Relaxed structures: P21/c Bi2O3(10-1) on I-42m Ag2ZnSnS4(001)

1 cell of Bi2O3(10-1) on 2 of Ag2ZnSnS4(001), with [101] along [110]; the film is strained by +2.9% and −4.3% in the plane and +0.9% along its normal. The learned potential PET-MAD placed the film on the substrate, for up to three pairs of terminations. DFT then relaxed up to 6 Å on each side of the interface, with the rest of the substrate held and the rest of the film rigid, and the same atoms of each slab alone.

The interface (16 Ag, 28 Bi, 42 O, 32 S, 8 Sn and 8 Zn atoms), relaxed in r2SCAN+rVV10:
134
Lattice="5.4507 5.4507 0 -5.4507 5.4507 0 0 0 56" pbc="T T F"
Ag -2.735 5.455 6.804
Ag 2.716 5.455 6.804
S 1.13 1.625 7.216
S -1.142 3.839 7.211
S 1.13 7.076 7.216
S -1.142 9.29 7.211
Zn -2.727 2.728 8.602
Zn 2.724 2.728 8.602
Sn -0.003 0.004 8.661
Sn -0.003 5.455 8.661
S -4.029 4.066 10.05
S 1.421 4.066 10.05
S -1.426 6.847 10.051
S 4.025 6.847 10.051
Ag 0 2.725 11.692
Ag -2.725 5.451 11.692
Ag 2.725 5.451 11.692
Ag 0 8.176 11.692
S 1.328 1.328 13.331
S -1.328 4.122 13.331
S 4.122 4.122 13.331
S 1.328 6.779 13.331
Zn 0 0 14.73
Sn -2.725 2.725 14.73
Sn 2.725 2.725 14.73
Zn 0 5.451 14.73
S -1.328 1.328 16.129
S -4.122 4.122 16.129
S 1.328 4.122 16.129
S -1.328 6.779 16.129
Ag 0 2.725 17.768
Ag -2.725 5.451 17.768
Ag 2.725 5.451 17.768
Ag 0 8.176 17.768
S 1.397 1.397 19.407
S -1.397 4.054 19.407
S 4.054 4.054 19.407
S 1.397 6.848 19.407
Sn 0 0 20.806
Zn -2.725 2.725 20.806
Zn 2.725 2.725 20.806
Sn 0 5.451 20.806
S -1.397 1.397 22.205
S -4.054 4.054 22.205
S 1.397 4.054 22.205
S -1.397 6.848 22.205
Ag 0 2.725 23.844
Ag -2.725 5.451 23.844
Ag 2.725 5.451 23.844
Ag 0 8.176 23.844
S -4.082 6.81 25.446
S -1.303 9.568 25.447
S -1.359 4.101 25.518
S 1.263 6.755 25.531
Zn -5.406 5.449 26.806
Zn 0.002 5.363 26.947
Sn -2.69 8.185 26.864
Sn 2.673 8.158 26.922
S -1.247 1.33 28.171
S -4.151 4.196 28.314
S 1.509 4.184 28.302
S -1.491 6.668 28.379
Ag 0.07 8.016 29.788
Ag -3.544 6.41 29.867
Bi -0.706 3.473 30.283
O 2.584 7.812 30.431
Bi 2.942 5.818 30.825
O 0.203 1.721 31.068
O 0.952 4.981 31.101
O -0.209 7.629 32.038
O -1.332 3.86 32.309
Bi 1.917 8.839 32.413
O 2.354 6.628 32.819
Bi -1.977 8.546 32.879
Bi 0.288 5.592 33.04
O -3.17 6.473 32.96
Bi 0.285 1.595 33.33
O -0.567 10.179 33.684
O 1.231 3.655 33.928
O -3.386 3.432 34.63
O -1.633 7.866 34.85
Bi -2.297 5.723 35.105
O -4.351 6.129 35.545
Bi 3.06 7.12 35.585
Bi 0.006 9.57 35.645
O 1.023 5.991 35.654
Bi 1.401 3.945 36.128
O -0.764 3.283 36.388
O 3.655 5.026 36.631
O -2.044 5.858 37.319
O 2.372 7.595 37.559
Bi 0.208 6.933 37.815
O 0.623 4.886 38.27
Bi -3.86 6.792 38.29
Bi -1.415 3.766 38.367
O 0.502 10.232 38.39
Bi 3.88 5.147 38.841
O -2.188 8.461 39.099
O -0.466 1.986 39.343
O 0.361 7.183 40.032
O -3.365 6.157 40.279
Bi -3.982 4.021 40.535
Bi 1.321 5.411 41.011
O -0.602 9.832 40.99
O -0.723 4.284 41.106
Bi -1.694 7.823 41.085
Bi -0.306 2.237 41.557
O 2.98 7.026 41.817
O 1.947 3.319 42.06
O -3.751 4.151 42.748
O 0.664 5.888 42.988
Bi -1.499 5.226 43.243
O -1.124 3.178 43.715
Bi -0.1 10.544 43.72
Bi 2.328 7.505 43.795
O -1.216 8.546 43.802
Bi 2.177 3.461 44.28
O -3.9 6.757 44.476
O 3.337 5.761 44.86
O -1.353 5.549 45.422
O 0.456 9.89 45.686
Bi -0.349 7.669 45.921
Bi -0.386 3.701 46.45
O -2.354 8.153 46.351
Bi -3.55 6.145 46.479
O 2.896 7.943 46.68
Bi 3.577 5.841 47.055
O 0.055 1.576 47.195
O 1.243 5.141 47.251
O 0.067 7.686 48.157
O -1.217 4.355 48.301
Bi -3.226 3.273 48.52
Bi 0.529 5.835 49.062
O 2.582 6.789 49.192

The strained slab of P21/c Bi2O3(10-1) alone (28 Bi and 42 O atoms), relaxed in r2SCAN+rVV10:
70
Lattice="5.4507 5.4507 0 -5.4507 5.4507 0 0 0 33.6" pbc="T T F"
O 2.76 7.83 7.328
Bi -0.634 3.346 7.427
Bi 3.12 5.901 7.995
O 1.112 4.851 8.19
O -0.15 1.519 8.344
O -1.348 4.053 9.226
O -0.153 7.612 9.313
Bi 1.775 8.805 9.448
O 2.456 6.689 9.832
Bi 0.284 5.493 10.045
Bi -2.006 8.482 10.022
O -3.196 6.471 10.151
Bi 0.25 1.517 10.568
O -0.555 10.194 10.809
O 1.257 3.641 11.064
O 2.023 8.865 11.629
O -1.667 7.867 12.018
Bi -2.272 5.715 12.223
O -4.334 6.08 12.704
Bi 3.02 7.122 12.697
O 1.017 6.006 12.78
Bi 0.007 9.55 12.775
Bi 1.4 3.954 13.243
O -0.764 3.292 13.503
O 3.654 5.035 13.746
O -2.044 5.868 14.434
O 2.371 7.604 14.674
Bi 0.207 6.942 14.93
O 0.622 4.896 15.385
Bi -3.86 6.801 15.404
Bi -1.416 3.776 15.482
O 0.502 10.241 15.505
Bi 3.88 5.157 15.956
O -2.189 8.471 16.214
O -0.467 1.996 16.457
O 0.361 7.192 17.147
O -3.366 6.167 17.394
Bi -3.982 4.03 17.65
Bi 1.32 5.421 18.126
O -0.603 9.842 18.105
O -0.724 4.293 18.22
Bi -1.695 7.833 18.2
Bi -0.307 2.247 18.672
O 2.979 7.036 18.932
O 1.947 3.328 19.175
O -3.752 4.16 19.862
O 0.664 5.897 20.103
Bi -1.5 5.235 20.358
O -1.125 3.187 20.83
Bi -0.101 10.553 20.835
Bi 2.327 7.514 20.909
O -1.217 8.556 20.917
Bi 2.177 3.47 21.395
O -3.9 6.766 21.59
O 3.336 5.77 21.975
O -1.353 5.558 22.537
O 0.455 9.899 22.801
Bi -0.35 7.678 23.035
O -2.354 8.162 23.466
Bi -0.386 3.711 23.564
Bi -3.55 6.154 23.594
O 2.896 7.952 23.795
Bi 3.576 5.85 24.17
O 0.054 1.585 24.31
O 1.242 5.151 24.366
O 0.066 7.696 25.272
O -1.217 4.365 25.416
Bi -3.226 3.282 25.635
Bi 0.529 5.845 26.177
O 2.582 6.799 26.307
